Relaxed structures from a DFT study of interstitial O in a stack of monoclinic ZrO2(010) between TiN(001) electrodes with 5.5 more O per nm²

They can include metastable forms and reference structures, such as a clean host or a free molecule. Learned potentials proposed many of the starting structures, and made any amorphous part.

A periodic cell (N60O124Ti60Zr56), relaxed in r2SCAN:
300
Lattice="10.6607 0 0 3.6445 10.1684 0 0.5174 -0.2549 30.6042" pbc="T T T"
N 11.255 2.251 0.11
N 11.962 6.402 0.133
Ti 9.879 6.662 0.062
N 6.129 9.839 0.111
N 8.937 0.416 0.191
N 4.845 1.308 0.16
N 7.218 3.032 0.159
N 3.06 3.892 0.196
N 9.575 4.692 0.246
N 5.416 5.619 0.199
N 7.844 7.243 0.236
N 3.689 8.139 0.197
N 10.228 8.94 0.228
Ti 11.332 2.148 2.12
N 0.366 0.085 2.206
Ti 8.98 0.493 2.173
N 6.89 0.913 2.201
Ti 4.798 1.333 2.19
N 2.738 1.762 2.194
N 9.27 2.581 2.197
Ti 7.202 3.008 2.221
N 5.122 3.46 2.173
Ti 3.051 3.823 2.226
N 11.661 4.285 2.163
Ti 9.586 4.666 2.244
N 7.506 5.133 2.22
N 3.374 6.024 2.182
Ti 11.983 6.419 2.243
N 9.908 6.815 2.208
N 5.769 7.71 2.205
Ti 3.693 8.181 2.209
N 12.286 8.538 2.19
N 8.153 9.383 2.179
Ti 6.075 9.875 2.192
Ti 5.425 5.588 2.263
Ti 7.836 7.255 2.276
Ti 10.23 8.981 2.267
Ti 0.358 0.091 4.331
Ti 6.891 0.919 4.347
N 4.81 1.334 4.33
Ti 2.729 1.754 4.329
N 11.339 2.182 4.319
Ti 9.283 2.578 4.331
N 7.208 3.016 4.327
Ti 5.124 3.424 4.337
N 3.054 3.883 4.321
Ti 11.662 4.279 4.292
N 9.594 4.696 4.343
Ti 7.527 5.105 4.334
N 5.444 5.57 4.318
Ti 3.357 6.019 4.298
N 11.974 6.416 4.331
Ti 9.917 6.811 4.332
N 7.838 7.253 4.329
N 3.693 8.135 4.35
N 10.217 8.959 4.338
Ti 8.147 9.416 4.329
N 6.067 9.821 4.318
N 8.955 0.495 4.357
Ti 5.748 7.721 4.361
Ti 12.301 8.56 4.351
N 0.354 0.086 6.423
Ti 7.226 3.002 6.425
Ti 3.017 3.906 6.421
N 11.658 4.307 6.436
N 7.524 5.118 6.447
Ti 5.414 5.533 6.375
Ti 11.992 6.399 6.441
Ti 7.861 7.207 6.374
Ti 10.241 8.987 6.41
N 8.151 9.371 6.447
Ti 6.029 9.866 6.439
N 6.872 0.916 6.483
Ti 4.771 1.345 6.462
N 2.724 1.774 6.497
N 9.285 2.597 6.483
N 5.125 3.434 6.467
Ti 9.621 4.656 6.452
N 3.378 6.016 6.454
N 9.908 6.817 6.469
N 5.772 7.662 6.474
Ti 3.669 8.152 6.48
N 12.294 8.568 6.508
Ti 9.003 0.532 6.593
Ti 11.343 2.179 6.552
N 3.091 3.961 8.431
N 5.474 5.531 8.414
N 11.952 6.479 8.426
N 6.132 9.717 8.399
N 4.741 1.341 8.5
N 11.393 2.312 8.502
N 7.201 3.011 8.524
N 9.574 4.678 8.476
N 7.847 7.196 8.475
Ti 5.864 7.518 8.459
N 10.218 8.922 8.456
N 8.789 0.574 8.561
Ti 5.135 3.473 8.588
N 3.725 8.077 8.619
Ti 8.195 9.317 8.629
Ti 6.851 0.967 8.732
Ti 7.487 5.091 8.723
Ti 9.878 6.771 8.651
Ti 12.192 8.554 8.702
Ti 2.653 1.921 8.931
Ti 3.367 6.059 8.981
Ti 9.368 2.673 9.096
Ti 11.811 4.354 9.148
Ti 4.649 9.656 9.627
O 12.794 5.501 10.445
O 8.318 9.138 10.436
O 2.275 3.079 10.527
O 5.026 3.362 10.536
O 10.563 3.626 10.541
O 7.426 5.072 10.548
O 9.987 6.412 10.519
O 2.307 0.805 10.573
O 6.757 0.826 10.626
O 4.474 6.064 10.634
O 5.602 8.415 10.583
O 11.977 8.609 10.605
O 10.501 0.609 10.673
O 8.476 2.544 10.968
Zr 8.649 0.301 11.561
Zr 3.527 4.464 11.583
Zr 9.055 4.642 11.619
Zr 7.282 10.025 11.795
Zr 11.529 2.119 11.905
Zr 6.369 2.524 11.86
Zr 10.705 7.517 12.079
Zr 5.197 7.185 12.195
O 4.69 1.32 12.633
O 9.162 6.227 12.918
O 9.982 1.139 12.994
O 3.677 6.085 13.011
O 2.293 3.553 13.088
O 10.357 3.629 13.13
O 5.016 3.698 13.15
O 7.67 3.725 13.117
O 6.734 8.636 13.134
O 12.085 8.887 13.105
O 2.065 0.978 13.195
O 7.364 1.145 13.201
O 4.151 8.594 13.226
O 9.458 8.757 13.151
O 11.707 6.306 13.335
O 6.449 6.179 13.38
Zr 3.597 2.314 14.176
Zr 8.916 2.351 14.21
Zr 8.067 7.358 14.183
Zr 13.319 7.431 14.18
Zr 11.575 4.594 14.604
Zr 5.339 9.625 14.645
Zr 10.7 9.696 14.624
Zr 6.243 4.579 14.651
O 3.448 0.58 15.287
O 8.705 0.652 15.411
O 2.527 5.716 15.409
O 7.906 5.705 15.417
O 2.138 3.193 15.701
O 4.784 3.217 15.682
O 7.46 3.206 15.749
O 10.142 3.244 15.692
O 3.898 8.31 15.738
O 6.573 8.297 15.746
O 9.257 8.316 15.696
O 11.901 8.318 15.716
O 0.766 0.638 16.013
O 6.061 0.659 15.996
O 10.577 5.714 16.021
O 5.244 5.706 16.05
Zr 3.548 4.621 16.778
Zr 8.898 4.613 16.807
Zr 8.027 9.689 16.78
Zr 13.349 9.712 16.794
Zr 6.181 2.32 17.238
Zr 11.527 2.328 17.23
Zr 5.325 7.403 17.248
Zr 10.665 7.403 17.227
O 4.458 1.239 17.927
O 9.815 1.252 17.951
O 3.624 6.318 17.959
O 8.965 6.326 17.955
O 2.294 3.708 18.267
O 4.964 3.708 18.343
O 7.629 3.709 18.296
O 10.301 3.718 18.343
O 6.774 8.792 18.28
O 9.44 8.806 18.335
O 12.104 8.794 18.269
O 4.107 8.804 18.359
O 1.806 1.235 18.67
O 7.13 1.234 18.672
O 6.284 6.319 18.691
O 11.615 6.325 18.682
Zr 3.522 2.321 19.392
Zr 8.857 2.324 19.4
Zr 8.003 7.406 19.4
Zr 13.337 7.411 19.401
Zr 6.235 4.602 19.842
Zr 11.564 4.61 19.836
Zr 5.38 9.688 19.843
Zr 10.707 9.687 19.836
O 3.466 0.596 20.537
O 8.787 0.601 20.54
O 2.631 5.68 20.541
O 7.963 5.677 20.541
O 2.13 3.214 20.942
O 4.795 3.207 20.883
O 10.118 3.216 20.879
O 3.946 8.291 20.893
O 6.606 8.292 20.949
O 9.275 8.292 20.882
O 11.938 8.295 20.939
O 7.462 3.216 20.975
O 0.776 0.61 21.272
O 6.132 0.593 21.294
O 5.302 5.673 21.309
O 10.62 5.679 21.3
Zr 3.575 4.596 22.005
Zr 8.901 4.596 22.021
Zr 8.042 9.677 22.004
Zr 13.381 9.69 21.997
Zr 6.189 2.326 22.445
Zr 11.511 2.341 22.435
Zr 10.665 7.403 22.433
Zr 5.344 7.394 22.457
O 4.488 1.218 23.151
O 9.804 1.229 23.192
O 3.621 6.308 23.161
O 8.939 6.324 23.156
O 2.305 3.724 23.495
O 10.31 3.724 23.539
O 4.089 8.778 23.53
O 6.764 8.772 23.49
O 9.43 8.784 23.537
O 12.093 8.797 23.471
O 4.98 3.702 23.56
O 7.655 3.712 23.551
O 1.825 1.232 23.807
O 7.159 1.265 23.883
O 6.269 6.298 23.933
O 11.63 6.314 23.879
Zr 3.52 2.31 24.585
Zr 8.891 2.333 24.649
Zr 7.971 7.369 24.615
Zr 13.305 7.375 24.592
Zr 5.31 9.729 25.019
Zr 10.677 9.716 24.977
Zr 6.275 4.565 25.107
Zr 11.6 4.624 25.082
O 3.331 0.619 25.741
O 7.918 5.722 25.84
O 8.636 0.702 25.886
O 2.614 5.688 25.882
O 4.83 3.133 26.086
O 2.187 3.173 26.137
O 10.215 3.283 26.057
O 3.841 8.304 26.053
O 9.2 8.293 26.094
O 11.887 8.385 26.089
O 6.489 8.345 26.19
O 5.874 0.546 26.336
O 11.242 0.676 26.309
O 7.524 3.241 26.31
O 10.568 5.844 26.407
O 5.192 5.609 26.462
Zr 7.893 9.665 27.207
Zr 13.313 9.677 27.244
Zr 3.608 4.423 27.281
Zr 9.079 4.677 27.28
Zr 5.116 7.337 27.522
Zr 6.22 2.117 27.557
Zr 11.564 2.256 27.637
Zr 10.587 7.642 27.592
O 4.436 1.14 28.383
O 4.204 8.925 28.467
O 10.031 3.313 28.578
O 2.061 3.792 28.63
O 12.26 8.381 28.637
O 2.09 0.805 28.666
O 7.436 0.956 28.688
O 10.212 0.981 28.695
O 5.288 3.516 28.707
O 3.903 5.992 28.669
O 9.143 8.791 28.672
O 7.771 4.827 28.775
O 10.132 6.166 28.817
O 6.581 7.6 28.791
Ti 0.762 -0.111 29.963
Ti 3.36 1.23 30.057
Ti 9.8 2.4 30.253
Ti 7.389 0.764 30.487
Ti 12.298 4.019 30.525
Ti 7.965 4.885 30.536
Ti 12.686 8.291 30.545
Ti 5.524 3.337 30.572
Ti 3.895 5.888 30.58
Ti 6.357 7.454 30.6
Ti 8.814 9.011 30.571
